Relaxed structures: amorphous Al0.7Sn0.3O1.65 on GaN

The learned potential PET-MAD made the insulator by melting and quenching. DFT then relaxed each cell, the stacks only partly.

A periodic stack with two interfaces, and hydrogen caps where the channel is cut (Al32Ga120H18N120O85Sn14), relaxed in r2SCAN:
389
Lattice="9.5674 5.5237 0 -9.5674 5.5237 0 0 0 45.8272" pbc="T T T"
Ga 1.591 2.769 0.038
Ga 0.016 5.466 0.028
Ga 3.197 5.529 0.009
Ga -4.744 2.743 0.058
Ga -6.375 5.522 0.118
Ga 6.322 5.502 0.104
Ga -1.562 8.254 0.058
Ga 1.629 8.276 0.139
Ga 0.005 11.033 0.057
N -1.607 4.522 0.525
N 0.004 1.823 0.637
N 3.193 1.85 0.627
N 4.746 4.537 0.634
N -4.729 4.624 0.577
N 1.616 4.594 0.647
N -3.169 7.351 0.629
N -1.602 10.12 0.628
N -7.977 4.606 0.711
N 0.042 7.308 0.691
N 6.396 7.349 0.677
N 3.224 7.36 0.704
Ga -1.607 4.585 2.53
Ga -3.179 1.847 2.604
Ga -0.007 1.845 2.586
Ga 3.194 1.854 2.586
Ga -7.977 4.607 2.639
Ga -4.764 4.609 2.571
Ga 1.598 4.606 2.601
Ga 4.772 4.585 2.584
Ga 7.972 4.602 2.6
Ga -3.194 7.36 2.571
Ga 0.005 7.353 2.62
Ga 3.196 7.362 2.625
N 0 0 3.237
N -4.784 2.762 3.237
N -1.595 2.762 3.237
N 1.595 2.762 3.237
N 4.784 2.762 3.237
N -6.378 5.524 3.237
N -3.189 5.524 3.237
N 0 5.524 3.237
N 3.189 5.524 3.237
N 6.378 5.524 3.237
N -1.595 8.286 3.237
N 1.595 8.286 3.237
Ga 0 0 5.194
Ga -4.784 2.762 5.194
Ga -1.595 2.762 5.194
Ga 1.595 2.762 5.194
Ga 4.784 2.762 5.194
Ga -6.378 5.524 5.194
Ga -3.189 5.524 5.194
Ga 0 5.524 5.194
Ga 3.189 5.524 5.194
Ga 6.378 5.524 5.194
Ga -1.595 8.286 5.194
Ga 1.595 8.286 5.194
N -3.189 1.841 5.835
N 0 1.841 5.835
N 3.189 1.841 5.835
N -7.973 4.603 5.835
N -4.784 4.603 5.835
N -1.595 4.603 5.835
N 1.595 4.603 5.835
N 4.784 4.603 5.835
N 7.973 4.603 5.835
N -3.189 7.365 5.835
N 0 7.365 5.835
N 3.189 7.365 5.835
Ga -3.189 1.841 7.792
Ga 0 1.841 7.792
Ga 3.189 1.841 7.792
Ga -7.973 4.603 7.792
Ga -4.784 4.603 7.792
Ga -1.595 4.603 7.792
Ga 1.595 4.603 7.792
Ga 4.784 4.603 7.792
Ga 7.973 4.603 7.792
Ga -3.189 7.365 7.792
Ga 0 7.365 7.792
Ga 3.189 7.365 7.792
N 0 0 8.432
N -4.784 2.762 8.432
N -1.595 2.762 8.432
N 1.595 2.762 8.432
N 4.784 2.762 8.432
N -6.378 5.524 8.432
N -3.189 5.524 8.432
N 0 5.524 8.432
N 3.189 5.524 8.432
N 6.378 5.524 8.432
N -1.595 8.286 8.432
N 1.595 8.286 8.432
Ga 0 0 10.389
Ga -4.784 2.762 10.389
Ga -1.595 2.762 10.389
Ga 1.595 2.762 10.389
Ga 4.784 2.762 10.389
Ga -6.378 5.524 10.389
Ga -3.189 5.524 10.389
Ga 0 5.524 10.389
Ga 3.189 5.524 10.389
Ga 6.378 5.524 10.389
Ga -1.595 8.286 10.389
Ga 1.595 8.286 10.389
N -3.189 1.841 11.029
N 0 1.841 11.029
N 3.189 1.841 11.029
N -7.973 4.603 11.029
N -4.784 4.603 11.029
N -1.595 4.603 11.029
N 1.595 4.603 11.029
N 4.784 4.603 11.029
N 7.973 4.603 11.029
N -3.189 7.365 11.029
N 0 7.365 11.029
N 3.189 7.365 11.029
H -3.189 1.841 12.049
H 0 1.841 12.049
H 3.189 1.841 12.049
H -7.973 4.603 12.049
H -1.595 4.603 12.049
H 4.784 4.603 12.049
H -3.189 7.365 12.049
H 0 7.365 12.049
H 3.189 7.365 12.049
H -3.189 1.841 16.009
H 0 1.841 16.009
H 3.189 1.841 16.009
H -7.973 4.603 16.009
H -1.595 4.603 16.009
H 4.784 4.603 16.009
H -3.189 7.365 16.009
H 0 7.365 16.009
H 3.189 7.365 16.009
N -3.189 1.841 17.029
N 0 1.841 17.029
N 3.189 1.841 17.029
N -7.973 4.603 17.029
N -4.784 4.603 17.029
N -1.595 4.603 17.029
N 1.595 4.603 17.029
N 4.784 4.603 17.029
N 7.973 4.603 17.029
N -3.189 7.365 17.029
N 0 7.365 17.029
N 3.189 7.365 17.029
Ga 0 0 17.669
Ga -4.784 2.762 17.669
Ga -1.595 2.762 17.669
Ga 1.595 2.762 17.669
Ga 4.784 2.762 17.669
Ga -6.378 5.524 17.669
Ga -3.189 5.524 17.669
Ga 0 5.524 17.669
Ga 3.189 5.524 17.669
Ga 6.378 5.524 17.669
Ga -1.595 8.286 17.669
Ga 1.595 8.286 17.669
N 0 0 19.626
N -4.784 2.762 19.626
N -1.595 2.762 19.626
N 1.595 2.762 19.626
N 4.784 2.762 19.626
N -6.378 5.524 19.626
N -3.189 5.524 19.626
N 0 5.524 19.626
N 3.189 5.524 19.626
N 6.378 5.524 19.626
N -1.595 8.286 19.626
N 1.595 8.286 19.626
Ga -3.189 1.841 20.266
Ga 0 1.841 20.266
Ga 3.189 1.841 20.266
Ga -7.973 4.603 20.266
Ga -4.784 4.603 20.266
Ga -1.595 4.603 20.266
Ga 1.595 4.603 20.266
Ga 4.784 4.603 20.266
Ga 7.973 4.603 20.266
Ga -3.189 7.365 20.266
Ga 0 7.365 20.266
Ga 3.189 7.365 20.266
N -3.189 1.841 22.223
N 0 1.841 22.223
N 3.189 1.841 22.223
N -7.973 4.603 22.223
N -4.784 4.603 22.223
N -1.595 4.603 22.223
N 1.595 4.603 22.223
N 4.784 4.603 22.223
N 7.973 4.603 22.223
N -3.189 7.365 22.223
N 0 7.365 22.223
N 3.189 7.365 22.223
Ga 0 0 22.863
Ga -4.784 2.762 22.863
Ga -1.595 2.762 22.863
Ga 1.595 2.762 22.863
Ga 4.784 2.762 22.863
Ga -6.378 5.524 22.863
Ga -3.189 5.524 22.863
Ga 0 5.524 22.863
Ga 3.189 5.524 22.863
Ga 6.378 5.524 22.863
Ga -1.595 8.286 22.863
Ga 1.595 8.286 22.863
N 0 0 24.82
N -4.784 2.762 24.82
N -1.595 2.762 24.82
N 1.595 2.762 24.82
N 4.784 2.762 24.82
N -6.378 5.524 24.82
N -3.189 5.524 24.82
N 0 5.524 24.82
N 3.189 5.524 24.82
N 6.378 5.524 24.82
N -1.595 8.286 24.82
N 1.595 8.286 24.82
Ga -3.186 1.851 25.444
Ga 1.589 4.604 25.445
Ga 4.782 4.6 25.411
Ga 3.197 7.363 25.421
Ga -0.007 1.855 25.489
Ga -7.973 4.623 25.498
Ga -4.801 4.615 25.484
Ga -1.592 4.603 25.485
Ga -6.372 7.356 25.503
Ga -3.182 7.368 25.479
Ga -0.011 7.367 25.48
Ga -1.589 10.116 25.488
N 4.776 4.608 27.316
N 3.205 7.359 27.34
N -3.189 1.87 27.372
N -4.855 4.634 27.423
N -1.588 4.627 27.441
N 1.586 4.618 27.365
N -3.174 7.38 27.422
N -0.014 7.393 27.439
N -0.027 1.902 27.456
N -8.014 4.654 27.488
N -6.359 7.356 27.474
N -1.602 10.115 27.457
Ga 3.192 5.508 27.933
Ga 6.337 5.532 27.934
Ga 1.628 8.292 27.936
Ga -4.798 2.78 27.988
Ga 4.812 2.802 28.029
Ga -0.054 0.066 28.106
Ga -1.647 2.816 28.103
Ga 1.609 2.798 28.051
Ga -3.221 5.543 28.054
Ga 0.019 5.539 28.076
Ga -6.416 5.538 28.246
Ga -1.615 8.273 28.168
O 1.883 3.006 29.842
O 5.165 3.204 29.789
O -3.323 5.39 29.825
O 3.395 5.485 29.785
O 6.231 5.671 29.774
O 1.928 8.089 29.756
O 4.673 8.345 29.839
O -0.49 0.484 29.888
O 0.373 5.633 29.879
O -2.152 2.744 29.996
O -6.786 5.658 30.12
O -1.542 8.049 30.072
Al 7.497 6.583 30.526
Al -3.519 3.843 30.601
Al 3.387 7.205 30.642
Al 4.928 4.79 30.726
Al 1.697 4.597 30.887
Sn 0.307 7.555 30.852
Al 2.85 1.908 31.046
Al -3.477 7.89 31.169
Al -6.967 4.411 31.521
O -5.016 7.016 31.538
Al 0.123 0.243 31.561
O 0.832 9.709 31.581
O 1.939 6.288 31.675
O 4.641 6.287 31.741
O 2.879 3.541 31.97
O 6.015 4.005 31.969
O 3.228 8.376 32.027
O 1.259 1.485 32.084
O 7.98 6.02 32.165
O -3.742 4.206 32.257
O 0.563 4.307 32.344
O -2.835 6.872 32.56
Al -4.368 5.775 32.684
O -0.038 7.375 32.783
O -6.252 5.295 32.858
Al 1.506 2.989 33.125
Al 6.864 4.96 33.19
Al 0.828 5.833 33.261
Sn 3.715 6.918 33.361
Sn -1.641 7.447 34.019
O 5.848 6.065 34.186
O -1.812 9.374 34.189
O 2.253 6.097 34.316
O 2.486 2.097 34.446
O -0.688 5.669 34.373
Al -6.412 6.048 34.379
O -4.635 6.216 34.569
O 4.513 8.258 34.703
O 0.558 3.447 34.763
Al -0.924 4.184 35.246
Al 5.998 7.407 35.248
O -2.146 2.881 35.516
O -6.923 5.125 35.757
Al 1.748 2.819 35.88
O -2.34 6.971 35.915
Al -3.98 6.465 36.166
Sn -5.701 3.757 36.297
O 2.894 3.86 36.654
O -4.082 4.787 36.942
O 0.162 7.29 36.944
O 0.836 1.925 37.047
O -1.226 4.714 36.964
O 5.495 7.563 37.016
Al -1.294 6.485 37.282
O 3.005 7.931 37.404
O -4.277 7.614 37.504
Sn -2.451 3.21 37.637
Sn 0.105 0.492 38.044
O 1.097 9.873 38.12
O -1.768 1.242 38.214
Sn 3.891 3.466 38.224
Al 4.138 6.968 38.412
Sn 1.203 7.758 38.46
O 4.839 5.29 38.635
O -2.08 6.894 38.884
Al -4 6.83 39.205
O 2.606 6.532 39.332
O -5.814 7.204 39.271
O -1.538 3.606 39.415
O 7.415 4.372 39.353
O 0.123 5.775 39.543
O 2.329 3.69 39.61
O 5.327 7.84 39.556
O -3.597 5.158 39.719
O 1.144 0.74 39.802
O -6.42 3.983 39.835
Sn 6.458 6.025 39.815
Al 1.67 5.247 40.115
O 0.337 8.625 40.092
Al 1.53 10.037 40.123
Al -1.516 5.35 40.188
Al 2.348 2.031 40.327
Al -4.763 3.969 40.262
Sn -1.69 8.398 40.522
Al -0.826 2.771 40.818
O -3.806 7.847 40.779
O -1.587 1.248 41.031
O -1.798 6.617 41.509
O 0.807 2.446 41.582
O -0.926 4.249 41.73
O 5.707 5.958 41.745
O -6.389 7.006 41.83
O 1.722 5.067 41.883
O -4.779 4.672 41.964
O 1.561 10.116 42.026
O 3.325 7.44 42.101
O -1.277 9.699 42.111
O 0.416 7.387 42.419
Sn -4.36 6.753 42.475
Al 0.574 3.985 42.768
Al 1.914 6.568 42.839
Sn 7.555 5.946 42.861
Sn 1.613 0.997 43
Sn -6.229 3.735 43.004
Al 4.631 6.51 43.135
Al 0.174 9.055 43.115
Al -1.104 6.549 43.165
O -2.833 5.943 43.81
O -1.533 2.117 43.858
O -4.757 8.061 43.888
O 1.37 2.778 43.998
O 0.054 5.332 43.975
O 3.154 5.83 44.01
O 4.77 8.166 44.038
O 0.065 10.897 43.961
O -6.471 5.513 44.077
O 6.007 5.625 44.124
O -1.13 8.124 44.128
O 1.747 8.505 44.128
Ga -1.602 2.632 45.65
Ga -3.131 5.56 45.657
Ga -4.756 8.235 45.698

A periodic stack with two interfaces, and hydrogen caps where the channel is cut (Al32Ga120H18N120O85Sn14), relaxed in r2SCAN:
389
Lattice="9.5674 5.5237 0 -9.5674 5.5237 0 0 0 45.3149" pbc="T T T"
Ga 1.625 2.803 0.023
Ga -3.131 5.533 0.001
Ga -0.003 5.54 0.043
Ga 3.209 5.545 0.02
Ga -4.772 8.263 0.046
Ga -4.721 2.775 0.064
Ga -1.582 2.787 0.085
Ga -6.359 5.531 0.137
Ga 6.408 5.565 0.052
N 0.026 7.424 0.52
N 0.043 1.823 0.562
N -7.968 4.602 0.649
N -4.736 4.629 0.65
N 4.804 4.6 0.607
N 8.016 4.637 0.59
N -3.164 7.383 0.645
N 3.218 7.377 0.642
N -3.158 1.846 0.728
N 3.199 1.871 0.697
N -1.57 4.63 0.716
N 1.614 4.638 0.655
Ga 0.003 7.383 2.534
Ga -3.186 1.841 2.633
Ga 0.007 1.828 2.555
Ga 3.19 1.849 2.623
Ga -4.771 4.608 2.602
Ga -1.595 4.609 2.624
Ga 1.596 4.608 2.601
Ga 4.786 4.602 2.587
Ga -3.181 7.367 2.584
Ga 3.186 7.37 2.587
Ga -1.581 10.13 2.554
Ga 1.582 10.123 2.583
N 0 0 3.237
N -4.784 2.762 3.237
N -1.595 2.762 3.237
N 1.595 2.762 3.237
N 4.784 2.762 3.237
N -6.378 5.524 3.237
N -3.189 5.524 3.237
N 0 5.524 3.237
N 3.189 5.524 3.237
N 6.378 5.524 3.237
N -1.595 8.286 3.237
N 1.595 8.286 3.237
Ga 0 0 5.194
Ga -4.784 2.762 5.194
Ga -1.595 2.762 5.194
Ga 1.595 2.762 5.194
Ga 4.784 2.762 5.194
Ga -6.378 5.524 5.194
Ga -3.189 5.524 5.194
Ga 0 5.524 5.194
Ga 3.189 5.524 5.194
Ga 6.378 5.524 5.194
Ga -1.595 8.286 5.194
Ga 1.595 8.286 5.194
N -3.189 1.841 5.835
N 0 1.841 5.835
N 3.189 1.841 5.835
N -7.973 4.603 5.835
N -4.784 4.603 5.835
N -1.595 4.603 5.835
N 1.595 4.603 5.835
N 4.784 4.603 5.835
N 7.973 4.603 5.835
N -3.189 7.365 5.835
N 0 7.365 5.835
N 3.189 7.365 5.835
Ga -3.189 1.841 7.792
Ga 0 1.841 7.792
Ga 3.189 1.841 7.792
Ga -7.973 4.603 7.792
Ga -4.784 4.603 7.792
Ga -1.595 4.603 7.792
Ga 1.595 4.603 7.792
Ga 4.784 4.603 7.792
Ga 7.973 4.603 7.792
Ga -3.189 7.365 7.792
Ga 0 7.365 7.792
Ga 3.189 7.365 7.792
N 0 0 8.432
N -4.784 2.762 8.432
N -1.595 2.762 8.432
N 1.595 2.762 8.432
N 4.784 2.762 8.432
N -6.378 5.524 8.432
N -3.189 5.524 8.432
N 0 5.524 8.432
N 3.189 5.524 8.432
N 6.378 5.524 8.432
N -1.595 8.286 8.432
N 1.595 8.286 8.432
Ga 0 0 10.389
Ga -4.784 2.762 10.389
Ga -1.595 2.762 10.389
Ga 1.595 2.762 10.389
Ga 4.784 2.762 10.389
Ga -6.378 5.524 10.389
Ga -3.189 5.524 10.389
Ga 0 5.524 10.389
Ga 3.189 5.524 10.389
Ga 6.378 5.524 10.389
Ga -1.595 8.286 10.389
Ga 1.595 8.286 10.389
N -3.189 1.841 11.029
N 0 1.841 11.029
N 3.189 1.841 11.029
N -7.973 4.603 11.029
N -4.784 4.603 11.029
N -1.595 4.603 11.029
N 1.595 4.603 11.029
N 4.784 4.603 11.029
N 7.973 4.603 11.029
N -3.189 7.365 11.029
N 0 7.365 11.029
N 3.189 7.365 11.029
H -3.189 1.841 12.049
H 0 1.841 12.049
H 3.189 1.841 12.049
H -7.973 4.603 12.049
H -1.595 4.603 12.049
H 4.784 4.603 12.049
H -3.189 7.365 12.049
H 0 7.365 12.049
H 3.189 7.365 12.049
H -3.189 1.841 16.009
H 0 1.841 16.009
H 3.189 1.841 16.009
H -7.973 4.603 16.009
H -1.595 4.603 16.009
H 4.784 4.603 16.009
H -3.189 7.365 16.009
H 0 7.365 16.009
H 3.189 7.365 16.009
N -3.189 1.841 17.029
N 0 1.841 17.029
N 3.189 1.841 17.029
N -7.973 4.603 17.029
N -4.784 4.603 17.029
N -1.595 4.603 17.029
N 1.595 4.603 17.029
N 4.784 4.603 17.029
N 7.973 4.603 17.029
N -3.189 7.365 17.029
N 0 7.365 17.029
N 3.189 7.365 17.029
Ga 0 0 17.669
Ga -4.784 2.762 17.669
Ga -1.595 2.762 17.669
Ga 1.595 2.762 17.669
Ga 4.784 2.762 17.669
Ga -6.378 5.524 17.669
Ga -3.189 5.524 17.669
Ga 0 5.524 17.669
Ga 3.189 5.524 17.669
Ga 6.378 5.524 17.669
Ga -1.595 8.286 17.669
Ga 1.595 8.286 17.669
N 0 0 19.626
N -4.784 2.762 19.626
N -1.595 2.762 19.626
N 1.595 2.762 19.626
N 4.784 2.762 19.626
N -6.378 5.524 19.626
N -3.189 5.524 19.626
N 0 5.524 19.626
N 3.189 5.524 19.626
N 6.378 5.524 19.626
N -1.595 8.286 19.626
N 1.595 8.286 19.626
Ga -3.189 1.841 20.266
Ga 0 1.841 20.266
Ga 3.189 1.841 20.266
Ga -7.973 4.603 20.266
Ga -4.784 4.603 20.266
Ga -1.595 4.603 20.266
Ga 1.595 4.603 20.266
Ga 4.784 4.603 20.266
Ga 7.973 4.603 20.266
Ga -3.189 7.365 20.266
Ga 0 7.365 20.266
Ga 3.189 7.365 20.266
N -3.189 1.841 22.223
N 0 1.841 22.223
N 3.189 1.841 22.223
N -7.973 4.603 22.223
N -4.784 4.603 22.223
N -1.595 4.603 22.223
N 1.595 4.603 22.223
N 4.784 4.603 22.223
N 7.973 4.603 22.223
N -3.189 7.365 22.223
N 0 7.365 22.223
N 3.189 7.365 22.223
Ga 0 0 22.863
Ga -4.784 2.762 22.863
Ga -1.595 2.762 22.863
Ga 1.595 2.762 22.863
Ga 4.784 2.762 22.863
Ga -6.378 5.524 22.863
Ga -3.189 5.524 22.863
Ga 0 5.524 22.863
Ga 3.189 5.524 22.863
Ga 6.378 5.524 22.863
Ga -1.595 8.286 22.863
Ga 1.595 8.286 22.863
N 0 0 24.82
N -4.784 2.762 24.82
N -1.595 2.762 24.82
N 1.595 2.762 24.82
N 4.784 2.762 24.82
N -6.378 5.524 24.82
N -3.189 5.524 24.82
N 0 5.524 24.82
N 3.189 5.524 24.82
N 6.378 5.524 24.82
N -1.595 8.286 24.82
N 1.595 8.286 24.82
Ga -7.972 4.608 25.442
Ga -4.78 4.602 25.439
Ga 1.584 4.601 25.443
Ga -0.011 7.362 25.45
Ga -0.007 1.838 25.453
Ga 3.184 1.852 25.492
Ga -1.594 4.597 25.489
Ga 4.78 4.6 25.471
Ga 7.955 4.593 25.517
Ga -3.18 7.367 25.478
Ga 3.199 7.362 25.468
Ga 6.369 7.362 25.466
N -0.048 1.796 27.384
N -7.972 4.606 27.377
N -4.781 4.611 27.353
N 1.534 4.585 27.354
N 4.736 4.575 27.426
N 3.204 7.341 27.438
N 6.318 7.348 27.402
N -3.167 7.361 27.427
N -0.021 7.354 27.371
N 3.159 1.872 27.498
N -1.605 4.562 27.471
N 7.9 4.572 27.54
Ga 1.584 8.267 27.934
Ga -1.641 2.699 28.047
Ga -6.357 5.517 28.007
Ga -3.203 5.507 28.047
Ga 3.109 5.484 28.014
Ga -0.019 11.01 28.012
Ga -4.799 2.808 28.073
Ga 1.494 2.776 28.067
Ga -0.015 5.527 28.063
Ga 6.273 5.543 28.121
Ga -4.752 8.264 28.054
Ga -1.558 8.222 28.186
O -1.877 2.157 29.83
O 0.871 2.966 29.809
O 2.781 5.068 29.807
O -6.188 5.325 29.824
O 1.485 8.321 29.751
O -4.588 3.145 29.892
O -9.409 5.458 29.863
O -3.352 5.706 29.856
O 0.209 5.714 29.875
O 5.588 5.729 29.921
O -1.418 7.807 30.034
O -4.359 8.396 29.95
Sn -7.765 4.585 30.848
Al -3.054 7.307 30.759
Al 0.437 7.281 30.845
Sn 4.251 4.389 30.886
Al 1.093 4.468 30.9
Al -4.595 4.773 30.946
Sn -0.298 1.647 30.988
Sn 6.002 7.385 31.083
O 1.488 0.901 31.733
O 2.526 3.588 31.851
O -4.21 6.363 31.923
O -0.377 3.509 31.994
O 7.631 6.196 32.016
O -3.261 3.648 32.059
O -6.065 4.333 32.087
O 1.113 5.915 32.09
O 1.018 8.667 32.083
O 4.198 7.08 32.241
O -2.48 8.174 32.379
O 5.163 4.746 32.573
Al 2.112 2.156 32.776
Al -1.808 3.915 33.04
Sn 7.087 4.524 33.247
Sn 2.814 8.435 33.305
Sn -3.588 6.887 33.702
Al 1.502 5.648 33.809
Al 4.553 6.183 33.753
O 0.846 1.826 33.918
O 3.461 2.019 33.945
O -1.976 5.6 33.853
O 3.181 5.029 34.221
O 1.29 7.337 34.315
O 6.222 6.05 34.409
O -1.804 2.915 34.54
O 1.909 9.839 34.519
O -3.785 8.721 34.566
O -0.972 9.799 34.592
Al 4.037 3.528 34.755
O 0.36 4.73 34.804
O 4.026 7.604 34.767
O -4.587 5.622 34.942
Al 0.376 8.637 35.119
Sn -6.623 5.885 35.217
Al -1.029 5.689 35.379
Sn 0.034 2.58 35.467
Al -2.888 1.81 35.602
O -0.884 7.374 35.962
O -1.306 1.155 36.29
O 1.928 1.674 36.321
Al 8.41 4.935 36.288
O -3.851 3.033 36.503
O 3.898 3.582 36.515
O -1.773 4.804 36.732
O 0.385 9.63 36.712
O -6.07 4.729 36.768
Al 4.17 7.556 36.798
O 5.233 6.133 36.856
O 2.329 7.289 36.915
Sn -3.947 4.974 36.987
O -2.503 9.546 36.991
O -3.518 6.881 37.105
O 0.587 3.499 37.182
Al 5.324 4.461 37.309
Al -2.067 7.797 37.326
Al 2.352 3.094 37.401
Sn 2.025 9.189 37.849
Al -0.668 4.346 38.07
Al 1.691 6.355 38.345
O 2.627 4.856 38.463
O 3.87 8.37 38.516
O 0.027 5.829 38.607
O 2.788 2.365 38.978
O 5.175 3.87 39.001
O -1.827 7.944 39.097
O -4.055 4.858 39.16
O -7.05 5.059 39.195
O 1.247 7.91 39.163
O -1.557 3.524 39.305
O 0.231 1.388 39.556
Al 3.504 3.846 39.594
Al -5.597 4.106 39.765
Al -7.698 6.584 39.795
Al -3.197 8.555 40.076
Al -2.621 4.666 40.2
Sn -0.231 7.268 40.429
Al -0.817 2.29 40.571
O -1.57 5.827 41.102
O -3.843 7.324 41.103
O 1.4 6.273 41.201
O -0.361 9.101 41.224
O 3.365 3.991 41.325
O 6.525 4.329 41.305
O -6.231 3.849 41.395
O -7.263 6.43 41.49
O 4.778 6.889 41.532
O -1.723 1.117 41.598
O -2.89 3.641 41.56
O -0.09 3.579 41.593
Al 8.2 4.758 42.145
Sn 1.47 4.646 42.337
Sn 4.891 5.055 42.279
Al -3.062 2.08 42.548
Al -7.598 4.746 42.533
Al 3.624 7.975 42.466
Al -1.553 4.527 42.63
Al -3.223 7.333 42.735
Al -6.43 7.307 42.796
O 0.178 10.658 43.279
O 3.197 5.562 43.438
O -2.05 8.535 43.402
O 2.163 8.587 43.412
O 2 2.972 43.5
O -0.065 5.238 43.544
O -2.808 5.753 43.493
O 6.355 5.776 43.514
O -4.835 7.995 43.452
O -4.583 2.679 43.574
O -1.873 3 43.64
O -6.546 5.74 43.652
Ga -9.513 5.497 45.146
Ga -1.611 8.337 45.192
Ga 1.675 8.326 45.214
